Relaxed surfaces of LuBiTe3 (Fddd)

Miller indices refer to the conventional cell with roughly a = 8.8 Å, b = 12.4 Å, c = 26.1 Å. A slab's termination, or an adsorbate's site, needn't be the most stable one. Unless it was free, the lattice is the bulk crystal's, which may come from another functional.

A (111) slab (8 Bi, 8 Lu and 24 Te atoms), relaxed in r2SCAN:
40
Lattice="7.6562 0 0 -2.6368 13.6131 0 0 0 29.7582" pbc="T T F"
Te 3.623 5.097 7.607
Te 3.362 8.998 8.786
Bi 4.52 2.749 8.88
Te -0.552 11.171 9.338
Te 3.323 13.104 9.85
Lu 4.217 6.405 10.125
Te 2.209 1.773 10.473
Bi 0.959 8.928 10.467
Lu 4.591 10.6 11.003
Te 5.845 4.045 11.122
Lu 0.792 12.78 11.498
Te 1.942 5.798 11.829
Te 5.772 8.027 12.148
Bi 7.119 0.924 12.153
Lu 3.402 3.282 12.829
Te 2.081 10.306 12.772
Te -1.71 12.222 13.247
Te 4.673 0.735 13.823
Bi 3.472 7.345 13.9
Te 0.943 2.877 14.609
Te 4.585 4.903 15.15
Bi 2.056 0.434 15.859
Te 0.855 7.044 15.936
Te 4.601 9.171 16.511
Lu 2.126 4.497 16.929
Te 0.81 11.087 16.987
Bi 6.065 6.855 17.605
Te 4.776 13.366 17.611
Te 3.586 1.982 17.929
Lu 2.099 8.613 18.261
Te -0.317 3.734 18.636
Lu -1.7 10.793 18.755
Te 3.319 6.006 19.285
Bi 1.932 12.465 19.291
Lu 1.31 1.374 19.633
Te -0.432 8.289 19.908
Te 3.443 10.221 20.42
Bi 1.008 5.031 20.878
Te -0.471 12.395 20.973
Te 1.905 2.683 22.151

A (010) slab (8 Bi, 8 Lu and 24 Te atoms), relaxed in r2SCAN:
40
Lattice="8.9862 0 0 -4.4931 13.118 0 0 0 24.6109" pbc="T T F"
Te 1.25 7.503 7.397
Te 0.997 12.174 7.397
Te 1.302 3.218 7.635
Te 5.437 3.341 7.635
Te 5.512 7.466 7.634
Te -3.265 12.211 7.634
Bi 3.306 9.471 7.712
Bi -1.06 10.206 7.712
Lu 3.431 1.087 8.041
Lu 3.309 5.472 8.041
Bi 1.111 3.039 10.559
Bi 5.628 3.52 10.559
Te 3.464 9.814 10.626
Te -1.218 9.863 10.626
Lu 5.656 7.707 10.658
Lu -3.409 11.97 10.658
Te 3.291 0.995 10.939
Te 7.921 1.04 10.857
Te -1.182 5.519 10.857
Te 3.449 5.564 10.939
Te 1.045 7.554 13.672
Te 1.202 12.123 13.672
Te 5.675 7.598 13.754
Te -3.428 12.078 13.754
Lu 7.902 1.148 13.953
Te 1.029 3.304 13.985
Te 5.711 3.255 13.985
Lu -1.163 5.411 13.953
Bi -1.135 9.598 14.051
Bi 3.382 10.079 14.051
Lu 1.185 7.646 16.57
Lu 1.062 12.031 16.57
Bi 5.553 2.912 16.899
Bi 1.187 3.647 16.899
Te 7.758 0.907 16.976
Te -1.019 5.652 16.976
Te -0.944 9.777 16.976
Te 3.191 9.9 16.976
Te 3.496 0.944 17.214
Te 3.243 5.615 17.214

A (110) slab (12 Bi, 12 Lu and 36 Te atoms), relaxed in r2SCAN:
60
Lattice="7.6562 0 0 0 26.2359 0 0 0 26.1127" pbc="T T F"
Te 3.68 5.75 7.505
Te 7.508 20.486 7.505
Te 3.309 9.819 7.606
Te 7.104 12.147 7.578
Te 3.276 14.089 7.578
Te 7.137 16.417 7.606
Bi 0.876 10.265 9.281
Lu 4.567 11.961 9.288
Lu 0.739 14.275 9.288
Bi 4.704 15.971 9.281
Bi 4.422 3.834 9.383
Bi 0.594 22.402 9.383
Lu 4.205 7.774 9.595
Lu 0.377 18.462 9.595
Te 5.77 9.805 11.067
Te 2.094 12.152 11.138
Te 5.922 14.084 11.138
Te 1.942 16.431 11.067
Te 5.785 5.63 11.185
Te 1.957 20.606 11.185
Te 5.882 1.023 11.315
Te 2.123 3.283 11.312
Te 5.951 22.953 11.312
Te 2.054 25.213 11.315
Te 1.93 7.575 11.41
Te 5.758 18.661 11.41
Lu 3.36 1.086 13.056
Bi 7.188 3.001 13.056
Lu 3.36 5.468 13.056
Bi 3.36 9.675 13.056
Bi 7.188 16.561 13.056
Lu 7.188 20.768 13.056
Bi 3.36 23.235 13.056
Lu 7.188 25.15 13.056
Te 4.79 7.575 14.703
Te 0.961 18.661 14.703
Te 0.837 1.023 14.798
Te 4.596 3.283 14.801
Te 0.768 22.953 14.801
Te 4.665 25.213 14.798
Te 0.934 5.63 14.928
Te 4.762 20.606 14.928
Te 0.949 9.805 15.046
Te 4.625 12.152 14.975
Te 0.797 14.084 14.975
Te 4.777 16.431 15.046
Lu 2.514 7.774 16.518
Lu 6.342 18.462 16.518
Bi 2.297 3.834 16.73
Bi 6.125 22.402 16.73
Bi 5.843 10.265 16.832
Lu 2.152 11.961 16.825
Lu 5.98 14.275 16.825
Bi 2.015 15.971 16.832
Te 3.41 9.819 18.507
Te 7.271 12.147 18.534
Te 3.443 14.089 18.534
Te 7.238 16.417 18.507
Te 3.04 5.75 18.607
Te 6.868 20.486 18.607

A (101) slab (12 Bi, 12 Lu and 36 Te atoms), relaxed in r2SCAN:
60
Lattice="12.3984 0 0 0 13.8661 0 0 0 30.6686" pbc="T T F"
Te 7.828 5.862 7.628
Te 4.57 12.795 7.628
Te 4.69 2.824 8.959
Bi 7.576 3.369 8.959
Te 7.708 9.757 8.959
Bi 4.823 10.302 8.959
Lu 5.158 0.08 10.194
Lu 7.241 7.013 10.194
Te 4.345 6.878 10.391
Te 8.054 13.811 10.391
Lu 4.627 4.108 11.662
Te 7.682 4.402 11.69
Lu 7.772 11.041 11.662
Te 4.716 11.335 11.69
Te 1.567 4.143 11.842
Te 10.832 11.076 11.842
Te 4.701 1.359 12.914
Te 7.697 8.292 12.914
Bi 7.657 1.109 13.108
Bi 4.742 8.042 13.108
Te 10.925 1.287 13.344
Te 1.473 8.22 13.344
Bi 1.46 1.673 13.382
Bi 10.938 8.606 13.382
Te 4.588 5.439 14.479
Te 7.81 12.372 14.479
Te 10.824 5.254 14.618
Lu 1.51 5.457 14.562
Te 1.574 12.187 14.618
Lu 10.889 12.39 14.562
Lu 10.889 2.585 16.107
Te 1.574 2.789 16.051
Lu 1.51 9.518 16.107
Te 10.824 9.722 16.051
Te 7.81 2.604 16.189
Te 4.588 9.537 16.189
Bi 10.938 6.37 17.286
Te 1.473 6.755 17.325
Bi 1.46 13.303 17.286
Te 10.925 13.688 17.325
Bi 7.657 0 17.561
Bi 4.742 6.933 17.561
Te 7.697 6.684 17.755
Te 4.701 13.617 17.755
Te 10.832 3.9 18.826
Te 1.567 10.833 18.826
Te 4.716 3.64 18.978
Lu 7.772 3.935 19.006
Te 7.682 10.573 18.978
Lu 4.627 10.868 19.006
Te 8.054 1.165 20.278
Te 4.345 8.098 20.278
Lu 5.158 1.03 20.475
Lu 7.241 7.963 20.475
Bi 4.823 4.673 21.71
Te 7.708 5.218 21.71
Bi 7.576 11.606 21.71
Te 4.69 12.151 21.71
Te 4.57 2.18 23.041
Te 7.828 9.113 23.041
